Relaxed structures: P63/mmc Sr(10-10) on Pm-3m MgAu(110)

4 cells of Sr(10-10) on 8 of MgAu(110), with [2-423] along [1-13]; the film is strained by +1.6% and −2.9% in the plane and +0.5% along its normal. The learned potential PET-MAD placed the film on the substrate, for up to three pairs of terminations. DFT then relaxed up to 6 Å on each side of the interface, with the rest of the substrate held and the rest of the film rigid, and the same atoms of each slab alone.

The interface (Au40Mg40Sr32), relaxed in r2SCAN+rVV10:
112
Lattice="-9.7599 -4.6009 0 6.5066 -9.2018 0 0 0 38.4" pbc="T T F"
Mg -3.254 -9.202 7.285
Mg 0 -9.202 7.285
Mg 3.253 -9.202 7.285
Mg -6.507 -4.601 7.285
Mg -3.254 -4.601 7.285
Mg -0.001 -4.601 7.285
Mg 3.253 -4.601 7.285
Mg -0.001 0 7.285
Au -1.626 -11.505 7.449
Au -4.88 -6.904 7.449
Au -1.626 -6.904 7.449
Au 1.627 -6.904 7.449
Au 4.88 -6.904 7.449
Au -4.88 -2.303 7.449
Au -1.626 -2.303 7.449
Au 1.627 -2.303 7.449
Mg -3.255 -11.502 9.645
Mg -0.002 -11.502 9.645
Au -4.883 -9.203 9.641
Au -1.63 -9.203 9.641
Au 1.623 -9.203 9.641
Au 4.877 -9.203 9.641
Mg -6.508 -6.901 9.645
Mg -3.255 -6.901 9.645
Mg -0.002 -6.901 9.645
Mg 3.252 -6.901 9.645
Au -8.136 -4.602 9.641
Au -4.883 -4.602 9.641
Au -1.63 -4.602 9.641
Au 1.623 -4.602 9.641
Mg -3.255 -2.3 9.645
Mg -0.002 -2.3 9.645
Au -1.627 -11.502 11.937
Mg -3.253 -9.202 11.937
Mg 0 -9.202 11.937
Mg 3.253 -9.202 11.937
Au -4.88 -6.901 11.937
Au -1.627 -6.901 11.937
Au 1.627 -6.901 11.937
Au 4.88 -6.901 11.937
Mg -6.507 -4.601 11.937
Mg -3.253 -4.601 11.937
Mg 0 -4.601 11.937
Mg 3.253 -4.601 11.937
Au -4.88 -2.3 11.937
Au -1.627 -2.3 11.937
Au 1.627 -2.3 11.937
Mg 0 0 11.937
Au 1.624 -9.197 14.091
Mg -6.514 -6.894 14.116
Mg -3.252 -11.493 14.239
Au -1.649 -9.229 14.19
Au 4.91 -9.162 14.191
Au -4.846 -4.591 14.216
Au -1.622 -4.591 14.234
Au 1.587 -4.599 14.217
Mg 0.003 -11.556 14.3
Au -4.827 -9.193 14.271
Mg -3.145 -6.911 14.268
Mg 0 -6.898 14.346
Mg 3.251 -6.839 14.295
Au -8.189 -4.595 14.29
Mg -3.252 -2.291 14.334
Mg -0.099 -2.276 14.286
Mg 0.044 -9.289 16.288
Mg 3.212 -9.107 16.279
Au -8.094 -6.916 16.319
Au -4.906 -6.875 16.283
Mg -6.509 -9.181 16.506
Mg -6.501 -4.607 16.525
Mg -3.336 -13.54 16.619
Mg -3.183 -9.425 16.607
Mg 0.009 -4.625 16.579
Mg -3.263 -4.549 16.563
Au 1.787 -11.408 16.921
Au 1.463 -6.988 16.923
Au -1.761 -6.871 17.078
Au -1.506 -2.287 17.107
Au -1.249 -11.487 17.377
Au 4.471 -6.891 17.391
Sr -4.428 -7.344 19.161
Sr 1.126 -1.792 19.191
Sr 3.637 -9.767 19.302
Sr -0.427 -8.56 19.296
Sr 2.514 -5.821 19.745
Sr -1.656 -4.542 19.742
Sr -3.269 -11.446 19.785
Sr -5.813 -3.27 19.755
Sr -2.409 -7.784 22.743
Sr -6.458 -6.637 22.675
Sr 1.667 -8.945 22.776
Sr -0.757 -0.891 22.753
Sr -1.176 -11.801 23.771
Sr -5.242 -10.651 23.771
Sr 0.451 -4.9 23.771
Sr -3.616 -3.75 23.771
Sr 3.704 -9.501 26.252
Sr -0.363 -8.351 26.252
Sr -4.429 -7.2 26.252
Sr -8.496 -6.05 26.252
Sr -3.206 -11.222 27.512
Sr 2.487 -5.471 27.512
Sr -1.58 -4.321 27.512
Sr -5.646 -3.171 27.512
Sr 1.672 -8.929 29.95
Sr -2.395 -7.779 29.95
Sr -6.461 -6.628 29.95
Sr -0.768 -0.877 29.95
Sr -1.173 -11.805 31.166
Sr -5.24 -10.655 31.166
Sr 0.453 -4.904 31.166
Sr -3.613 -3.754 31.166

The strained slab of P63/mmc Sr(10-10) alone (Sr32), relaxed in r2SCAN+rVV10:
32
Lattice="-9.7599 -4.6009 0 6.5066 -9.2018 0 0 0 25.6" pbc="T T F"
Sr 3.713 -9.463 6.653
Sr -0.354 -8.313 6.653
Sr -4.42 -7.163 6.653
Sr -8.487 -6.013 6.653
Sr -3.2 -11.187 7.865
Sr 2.493 -5.436 7.865
Sr -1.574 -4.286 7.865
Sr -5.64 -3.135 7.865
Sr 1.672 -8.883 10.283
Sr -2.394 -7.733 10.283
Sr -6.461 -6.583 10.283
Sr -0.768 -0.832 10.283
Sr -1.171 -11.76 11.552
Sr -5.238 -10.61 11.552
Sr 0.456 -4.859 11.552
Sr -3.611 -3.708 11.552
Sr 3.709 -9.46 14.033
Sr -0.358 -8.309 14.033
Sr -4.424 -7.159 14.033
Sr -8.491 -6.009 14.033
Sr -3.202 -11.181 15.292
Sr 2.492 -5.43 15.292
Sr -1.575 -4.279 15.292
Sr -5.642 -3.129 15.292
Sr 1.677 -8.887 17.731
Sr -2.39 -7.737 17.731
Sr -6.457 -6.587 17.731
Sr -0.763 -0.836 17.731
Sr -1.169 -11.764 18.947
Sr -5.235 -10.614 18.947
Sr 0.458 -4.862 18.947
Sr -3.608 -3.712 18.947
